Relaxed structures from a DFT study of C on Ga's site at the As core of the 90° Shockley partial in GaAs (F-43m)

They can include metastable forms and reference structures, such as a clean host or a free molecule. Learned potentials proposed many of the starting structures, and made any amorphous part.

The defect in the dipole's cell (As288CGa287, charge +1), relaxed in r2SCAN:
576
Lattice="19.6274 -19.6999 0.0151 21.968 19.6999 -0.0305 0 0 16.0337" pbc="T T T"
Ga 22.725 -15.999 0.009
As 22.625 -13.54 0.006
Ga 18.011 -12.705 0.008
As 10.985 -10.256 0.019
As 17.983 -10.244 0.004
As 24.878 -10.239 0.001
As 27.197 -6.999 0.013
Ga 8.597 -6.119 0.017
Ga 15.713 -6.135 0
As 8.504 -3.663 0.016
As 22.767 -3.689 -0.001
As 29.566 -3.742 0.028
Ga 3.81 -2.869 0.013
Ga 18.191 -2.862 0.001
Ga 25.077 -2.858 0.005
As 18.53 -0.418 0.002
Ga 1.106 0.415 0.019
As 35.448 2.827 -0.002
As 21.137 2.875 -0.002
As 14.356 3.01 -0.007
Ga 23.467 3.709 -0.006
Ga 37.762 3.714 -0.017
Ga 16.638 3.756 0.001
As 30.606 6.088 0.024
As 16.705 6.192 0.008
As 23.579 6.162 -0.002
Ga 18.999 6.994 -0.001
Ga 25.912 6.968 0
Ga 32.941 6.954 -0.004
As 19.017 9.441 0.004
As 25.947 9.43 -0.002
Ga 14.412 10.215 0.015
Ga 21.316 10.265 -0.006
Ga 28.274 10.255 0.009
As 14.328 12.651 0.023
As 21.271 12.719 -0.008
As 28.246 12.72 -0.006
Ga 23.578 13.54 -0.012
As 23.471 15.996 -0.024
Ga 18.85 16.801 -0.023
As 3.446 -0.418 0.075
Ga 7.908 0.394 0.057
Ga 30.588 3.598 0.072
Ga 31.877 -3.014 0.221
Ga 13.886 0.626 0.27
As 32.426 -0.629 0.717
Ga 11.642 0.611 1.302
As 34.719 -0.613 1.738
Ga 12.187 -6.049 1.943
As 12.245 -3.566 1.852
As 28.791 -0.482 1.946
Ga 24.322 0.428 1.935
As 10.968 2.935 1.895
Ga 8.698 7.004 1.947
As 16.984 -16.815 2.008
Ga 19.29 -15.985 2.013
As 19.174 -13.532 2.01
As 26.043 -13.511 1.989
Ga 14.479 -12.74 2.013
Ga 21.479 -12.716 2.009
As 14.476 -10.258 2.007
As 21.444 -10.26 2.006
As 28.303 -10.263 1.993
Ga 30.604 -9.496 1.995
Ga 9.822 -9.391 2.027
Ga 16.813 -9.428 2.011
Ga 23.743 -9.435 2.009
As 30.589 -7.072 1.961
As 16.861 -6.96 2.013
As 23.776 -6.982 2.006
As 9.835 -6.899 2.015
Ga 26.071 -6.169 2.014
Ga 19.202 -6.149 2.002
As 5.023 -3.675 2.025
As 19.311 -3.688 2.015
As 26.166 -3.717 2.003
Ga 35.105 -3.029 2.007
Ga 21.643 -2.856 2.002
Ga 28.464 -2.931 2.027
Ga 14.686 -2.801 1.981
As 21.971 -0.409 1.984
Ga 17.498 0.418 2.034
Ga 39.272 0.432 1.967
As 4.237 2.867 1.998
As 17.711 2.877 2.008
As 24.636 2.871 1.985
Ga 34.161 3.577 2.004
Ga 6.491 3.747 1.959
Ga 20.014 3.703 2.006
Ga 27.013 3.652 1.989
Ga 13.2 3.846 1.96
As 27.093 6.124 1.994
As 34.107 6.076 1.992
As 20.121 6.159 2.006
As 13.25 6.276 1.985
Ga 29.44 6.934 2.035
Ga 15.561 6.996 2.006
Ga 22.431 6.988 2.004
As 15.561 9.433 2.019
As 22.465 9.445 2.003
As 29.467 9.423 2.011
Ga 17.854 10.248 2.003
Ga 24.784 10.264 2.002
As 17.789 12.695 1.991
As 24.753 12.726 1.997
Ga 20.088 13.524 1.987
Ga 27.075 13.564 2.001
As 19.999 15.977 1.981
Ga 22.282 16.813 1.978
As 21.955 19.27 1.982
Ga 32.872 -6.303 2.105
Ga 7.345 -2.796 2.063
As 15.208 -0.387 2.064
Ga 4.646 0.418 2.064
As 31.712 2.768 2.132
As 32.855 -3.874 2.24
As 7.03 -0.342 2.201
Ga 31.034 0.398 2.448
As 11.754 -0.358 3.632
Ga 11.193 -2.75 3.912
As 38.075 -0.428 3.91
Ga 27.645 0.405 3.902
Ga 35.697 0.421 3.875
Ga 9.855 3.799 3.924
As 9.842 6.233 3.942
As 20.44 -16.826 4.016
Ga 22.732 -15.999 4.02
As 15.682 -13.54 4.013
As 22.618 -13.548 4.013
Ga 18.006 -12.715 4.013
Ga 24.907 -12.728 4.007
As 10.99 -10.261 4.025
As 17.978 -10.256 4.012
As 24.864 -10.28 4.008
Ga 27.155 -9.485 3.999
Ga 13.315 -9.384 4.004
Ga 20.296 -9.44 4.011
As 27.161 -7.051 4.007
As 20.337 -6.982 4.011
As 13.34 -6.896 3.982
Ga 29.462 -6.332 4.013
Ga 22.644 -6.15 4.008
Ga 15.701 -6.105 4.02
Ga 8.676 -6.005 4.026
As 29.466 -3.922 4.004
As 36.232 -3.765 4.03
As 22.762 -3.696 4.004
As 15.785 -3.637 4.03
As 8.7 -3.496 4.029
Ga 3.782 -2.884 4.017
Ga 25.07 -2.87 4.001
Ga 18.166 -2.846 4.019
As 3.441 -0.428 4.016
As 25.347 -0.42 3.974
Ga 1.125 0.418 3.992
Ga 14.046 0.416 4.047
Ga 20.871 0.422 4.024
As 28.153 2.823 4.023
As 14.271 2.9 3.956
As 21.153 2.873 4.003
As 35.42 2.861 3.993
As 7.573 2.995 3.988
Ga 16.57 3.697 4.002
Ga 23.485 3.702 3.996
Ga 37.76 3.703 3.975
As 16.665 6.154 4.012
As 23.595 6.162 4
Ga 32.947 6.946 4.006
Ga 12.126 7.032 4.003
Ga 18.967 6.97 4.006
Ga 25.931 6.972 4.001
As 18.991 9.424 4.007
As 25.972 9.445 4
As 12.115 9.462 4.011
Ga 14.426 10.2 4.039
Ga 21.294 10.252 4.004
Ga 28.303 10.293 4.008
As 21.241 12.708 3.999
As 28.307 12.778 3.997
Ga 16.667 13.485 4.019
Ga 23.554 13.527 3.995
As 23.45 15.982 3.985
Ga 18.848 16.82 3.978
As 18.524 -0.403 4.076
Ga 30.574 3.611 4.128
As 30.602 6.095 4.07
As 14.398 12.627 4.078
Ga 31.672 -3.039 4.239
Ga 8.068 0.605 4.288
As 31.157 -0.639 4.765
Ga 10.307 0.598 5.327
As 28.856 -0.627 5.759
As 34.78 -0.475 5.923
Ga 39.251 0.421 5.925
As 10.938 2.925 5.905
As 16.963 -16.823 6.014
Ga 19.276 -15.996 6.018
As 19.165 -13.54 6.021
As 26.042 -13.508 6.024
Ga 14.517 -12.697 6.018
Ga 21.473 -12.724 6.02
As 21.436 -10.267 6.019
As 28.306 -10.263 6.001
As 14.495 -10.23 6.006
Ga 30.599 -9.471 6.039
Ga 9.822 -9.395 6.028
Ga 16.828 -9.418 6.017
Ga 23.734 -9.446 6.009
As 16.876 -6.958 6.015
As 23.763 -6.995 6.015
As 9.834 -6.904 6.027
Ga 26.059 -6.198 6.003
Ga 12.183 -6.052 6.005
Ga 19.214 -6.148 6.024
As 26.127 -3.755 6.011
As 4.998 -3.705 6.013
As 19.324 -3.693 6.012
As 12.232 -3.564 6.004
Ga 28.42 -3.025 5.978
Ga 21.656 -2.862 6.013
Ga 35.079 -2.936 6.015
Ga 7.306 -2.816 6.012
As 21.989 -0.416 6.02
Ga 24.305 0.44 5.999
As 4.233 2.873 6.012
As 17.69 2.872 6.008
As 24.62 2.881 6.01
Ga 6.497 3.75 6.018
Ga 13.219 3.74 5.977
Ga 20.007 3.692 6.002
Ga 26.981 3.678 6.01
Ga 34.241 3.695 6.035
As 27.083 6.142 6.017
As 13.236 6.201 6.007
As 20.116 6.151 6.005
As 34.161 6.156 6.01
Ga 8.703 6.997 5.962
Ga 15.541 6.971 6.022
Ga 22.43 6.976 6.002
Ga 29.424 6.965 6.049
As 15.553 9.415 6.048
As 22.462 9.434 6.003
As 29.461 9.443 6.021
Ga 17.851 10.229 6.017
Ga 24.781 10.25 6.002
As 17.796 12.675 6.027
As 24.743 12.71 5.994
Ga 20.088 13.529 6.008
Ga 27.063 13.541 5.993
As 19.999 15.987 5.988
Ga 22.285 16.822 5.989
As 21.973 19.283 5.963
As 30.586 -7.045 6.09
Ga 32.88 -6.288 6.1
Ga 14.642 -2.774 6.054
As 6.749 -0.405 6.094
Ga 4.468 0.408 6.053
Ga 17.321 0.426 6.069
As 31.913 2.826 6.149
As 32.868 -3.855 6.167
As 14.928 -0.321 6.193
Ga 32.556 0.449 6.449
As 10.198 -0.389 7.636
Ga 10.815 -2.777 7.911
As 25.507 -0.421 7.943
Ga 27.909 0.374 7.916
Ga 35.935 0.397 7.878
Ga 9.873 3.769 7.925
As 20.434 -16.825 8.025
Ga 22.725 -15.998 8.025
As 15.689 -13.526 8.026
As 22.626 -13.54 8.023
Ga 18.012 -12.704 8.029
Ga 24.907 -12.683 8.014
As 10.986 -10.254 8.037
As 17.984 -10.243 8.027
As 24.879 -10.238 8.016
Ga 13.321 -9.414 8.014
Ga 20.306 -9.427 8.027
Ga 27.177 -9.445 7.999
As 20.366 -6.968 8.038
As 27.198 -6.996 8.009
As 13.363 -6.941 7.99
Ga 8.597 -6.119 8.031
Ga 15.713 -6.134 8.017
Ga 22.694 -6.147 8.044
As 36.22 -3.788 8.005
As 8.504 -3.663 8.032
As 15.833 -3.677 8.011
As 22.773 -3.688 8.024
As 29.57 -3.743 8.02
Ga 3.81 -2.869 8.029
Ga 18.191 -2.862 8.017
Ga 25.084 -2.855 8.007
As 18.531 -0.417 8.016
As 38.227 -0.435 7.964
Ga 1.106 0.415 8.036
Ga 20.849 0.427 7.999
As 28.193 2.821 7.996
As 35.451 2.83 8.018
As 7.63 2.879 7.999
As 21.137 2.875 8.011
As 14.355 3.009 8.004
Ga 23.468 3.709 8.009
Ga 37.765 3.716 8.003
Ga 16.637 3.756 8.015
As 30.605 6.094 8.048
As 9.838 6.207 7.96
As 16.705 6.192 8.02
As 23.579 6.163 8.013
Ga 12.116 7.027 8.018
Ga 19 6.994 8.013
Ga 25.912 6.968 8.018
Ga 32.942 6.956 8.015
As 19.017 9.441 8.017
As 25.947 9.429 8.013
Ga 21.316 10.265 8.009
Ga 28.274 10.256 8.025
As 21.271 12.719 8.003
As 28.246 12.72 8.008
Ga 16.635 13.471 8.034
Ga 23.579 13.54 8.001
As 23.471 15.996 7.993
Ga 18.848 16.8 7.996
Ga 29.475 -6.182 8.116
As 3.446 -0.418 8.093
Ga 7.908 0.395 8.074
Ga 30.589 3.606 8.105
As 12.095 9.484 8.053
Ga 14.41 10.218 8.056
As 14.324 12.655 8.13
Ga 31.878 -3.008 8.221
Ga 13.886 0.624 8.282
As 32.433 -0.626 8.728
Ga 11.643 0.606 9.318
As 34.723 -0.607 9.755
As 12.243 -3.568 9.868
Ga 24.317 0.429 9.948
As 10.969 2.93 9.91
As 16.991 -16.811 10.026
Ga 19.297 -15.979 10.031
As 19.183 -13.525 10.029
As 26.046 -13.505 10.004
Ga 14.478 -12.743 10.031
Ga 21.49 -12.707 10.028
As 14.474 -10.26 10.025
As 28.3 -10.271 9.998
As 21.461 -10.25 10.029
Ga 9.82 -9.392 10.045
Ga 16.81 -9.428 10.031
Ga 23.764 -9.424 10.029
As 16.855 -6.959 10.036
As 9.832 -6.9 10.032
Ga 26.173 -6.152 10.04
Ga 12.183 -6.05 9.959
Ga 19.194 -6.147 10.03
As 5.024 -3.674 10.041
As 19.308 -3.686 10.034
As 26.164 -3.71 10.022
Ga 28.484 -3.036 10.049
Ga 35.115 -3.02 10.027
Ga 21.641 -2.85 10.019
Ga 14.685 -2.804 9.995
As 28.802 -0.554 9.989
As 21.966 -0.404 10.001
Ga 17.497 0.416 10.047
Ga 39.277 0.436 9.984
As 4.239 2.872 10.014
As 17.712 2.874 10.019
As 24.632 2.872 10.004
Ga 34.159 3.57 10.023
Ga 6.492 3.75 9.977
Ga 20.014 3.702 10.019
Ga 27.009 3.654 10.016
Ga 13.208 3.823 9.982
As 27.09 6.126 10.017
As 34.105 6.071 10.01
As 13.268 6.245 10.015
As 20.124 6.157 10.018
Ga 8.703 6.993 9.962
Ga 15.573 6.985 10.027
Ga 22.433 6.988 10.018
As 15.578 9.422 10.04
As 22.469 9.445 10.016
As 29.465 9.425 10.029
Ga 17.869 10.241 10.024
Ga 24.786 10.267 10.016
As 17.823 12.689 10.02
As 24.757 12.728 10.01
Ga 20.112 13.526 10.008
Ga 27.078 13.565 10.016
As 20.005 15.979 9.997
Ga 22.287 16.818 9.996
As 21.96 19.276 10.002
Ga 30.567 -9.455 10.098
As 23.852 -6.974 10.059
Ga 7.346 -2.796 10.079
As 15.208 -0.392 10.075
Ga 4.648 0.421 10.081
Ga 29.437 6.937 10.055
Ga 32.819 -6.278 10.205
As 32.858 -3.86 10.248
As 7.031 -0.342 10.218
As 31.709 2.748 10.157
As 30.442 -6.966 10.317
Ga 31.035 0.367 10.467
As 11.755 -0.361 11.648
Ga 11.193 -2.752 11.928
As 38.079 -0.426 11.927
Ga 27.643 0.376 11.912
Ga 35.7 0.421 11.892
Ga 9.858 3.791 11.939
As 20.454 -16.81 12.033
Ga 22.749 -15.977 12.037
As 15.684 -13.539 12.03
As 22.648 -13.516 12.03
Ga 18.009 -12.713 12.03
Ga 24.944 -12.683 12.024
As 10.986 -10.266 12.042
As 17.983 -10.253 12.029
As 24.929 -10.21 12.026
Ga 13.31 -9.387 12.021
Ga 20.302 -9.435 12.028
Ga 27.252 -9.432 12.018
As 20.351 -6.978 12.028
As 13.331 -6.898 11.999
As 27.492 -6.936 12.028
C 29.469 -6.274 12.037
Ga 15.689 -6.105 12.037
Ga 22.664 -6.148 12.025
Ga 8.675 -6.005 12.043
As 29.473 -4.213 12.044
As 36.242 -3.765 12.045
As 22.759 -3.693 12.021
As 15.78 -3.637 12.047
As 8.7 -3.497 12.046
Ga 3.785 -2.88 12.034
Ga 25.065 -2.867 12.019
Ga 18.161 -2.843 12.035
As 3.444 -0.424 12.033
As 25.338 -0.421 11.989
Ga 1.133 0.43 12.01
Ga 20.865 0.427 12.039
As 28.151 2.8 12.041
As 14.281 2.878 11.973
As 21.149 2.876 12.02
As 35.424 2.859 12.009
As 7.573 2.994 12.005
Ga 16.576 3.686 12.018
Ga 23.481 3.704 12.012
Ga 37.763 3.704 11.992
As 16.678 6.142 12.028
As 9.845 6.225 11.958
As 23.593 6.164 12.017
Ga 32.943 6.94 12.023
Ga 12.135 7 12.019
Ga 18.978 6.963 12.022
Ga 25.927 6.98 12.017
As 12.138 9.431 12.027
As 19.008 9.415 12.023
As 25.97 9.451 12.016
Ga 21.306 10.251 12.021
Ga 28.302 10.295 12.025
As 21.263 12.707 12.015
As 28.306 12.78 12.015
Ga 16.697 13.488 12.034
Ga 23.569 13.53 12.011
As 23.455 15.984 12.002
Ga 18.858 16.823 11.994
As 18.519 -0.4 12.092
Ga 14.051 0.401 12.063
Ga 30.567 3.6 12.143
As 30.598 6.087 12.087
Ga 14.446 10.19 12.055
As 14.431 12.619 12.093
Ga 31.664 -3.141 12.26
Ga 8.069 0.603 12.305
As 31.137 -0.731 12.762
Ga 10.308 0.595 13.344
As 28.836 -0.718 13.743
As 30.444 -6.952 13.779
As 34.78 -0.482 13.936
Ga 39.254 0.424 13.943
As 10.94 2.92 13.923
As 16.967 -16.821 14.03
Ga 19.281 -15.991 14.035
As 19.172 -13.534 14.036
As 26.044 -13.504 14.042
Ga 14.511 -12.705 14.033
Ga 21.482 -12.716 14.034
As 21.451 -10.259 14.03
As 28.303 -10.276 14.03
As 14.491 -10.236 14.021
Ga 9.82 -9.396 14.045
Ga 16.824 -9.421 14.031
Ga 23.753 -9.437 14.024
Ga 30.565 -9.44 13.972
As 16.867 -6.96 14.026
As 23.835 -6.99 13.997
As 9.831 -6.905 14.044
Ga 32.831 -6.271 14.034
Ga 26.155 -6.185 14.013
Ga 12.18 -6.052 14.023
Ga 19.203 -6.148 14.029
As 26.114 -3.754 14.032
As 4.999 -3.704 14.03
As 19.319 -3.692 14.026
As 12.23 -3.565 14.022
Ga 28.427 -3.129 14.004
Ga 21.65 -2.857 14.027
Ga 35.095 -2.936 14.031
Ga 7.307 -2.816 14.03
As 21.981 -0.412 14.035
Ga 24.296 0.441 14.015
As 4.235 2.876 14.029
As 17.691 2.87 14.029
As 24.616 2.882 14.025
Ga 13.227 3.715 13.989
Ga 20.008 3.691 14.022
Ga 26.976 3.683 14.015
Ga 34.23 3.675 14.049
Ga 6.498 3.751 14.034
As 20.119 6.15 14.027
As 27.079 6.146 14.028
As 34.154 6.141 14.025
As 13.254 6.169 14.011
Ga 8.708 6.981 13.98
Ga 15.553 6.959 14.034
Ga 22.431 6.976 14.021
As 22.465 9.434 14.023
As 29.459 9.442 14.038
Ga 17.867 10.222 14.028
Ga 24.783 10.252 14.021
As 17.83 12.668 14.028
As 24.747 12.712 14.015
Ga 20.112 13.531 14.02
Ga 27.066 13.542 14.013
As 20.006 15.989 14.004
Ga 22.29 16.827 14.004
As 21.977 19.288 13.977
Ga 14.64 -2.776 14.074
As 6.749 -0.405 14.111
Ga 4.47 0.411 14.07
Ga 17.321 0.424 14.089
Ga 29.422 6.964 14.063
As 15.572 9.402 14.058
As 32.883 -3.855 14.2
As 14.928 -0.324 14.215
As 31.902 2.785 14.151
Ga 32.537 0.394 14.449
As 10.199 -0.389 15.654
Ga 10.816 -2.777 15.93
Ga 27.893 0.375 15.898
Ga 35.928 0.393 15.896
Ga 9.873 3.768 15.942
As 20.433 -16.826 16.042
As 15.687 -13.529 16.041
Ga 24.906 -12.684 16.036
Ga 13.32 -9.415 16.03
Ga 20.304 -9.429 16.035
Ga 27.177 -9.447 16.032
As 20.364 -6.97 16.026
As 13.363 -6.942 16.006
Ga 29.473 -6.182 15.978
Ga 22.691 -6.149 16.015
As 36.224 -3.791 16.02
As 15.833 -3.677 16.03
As 25.497 -0.425 15.954
As 38.223 -0.435 15.977
Ga 20.849 0.427 16.02
As 28.189 2.821 15.986
As 7.629 2.879 16.014
As 9.838 6.205 15.98
Ga 12.117 7.024 15.984
As 12.098 9.48 15.978
Ga 16.637 13.469 15.999
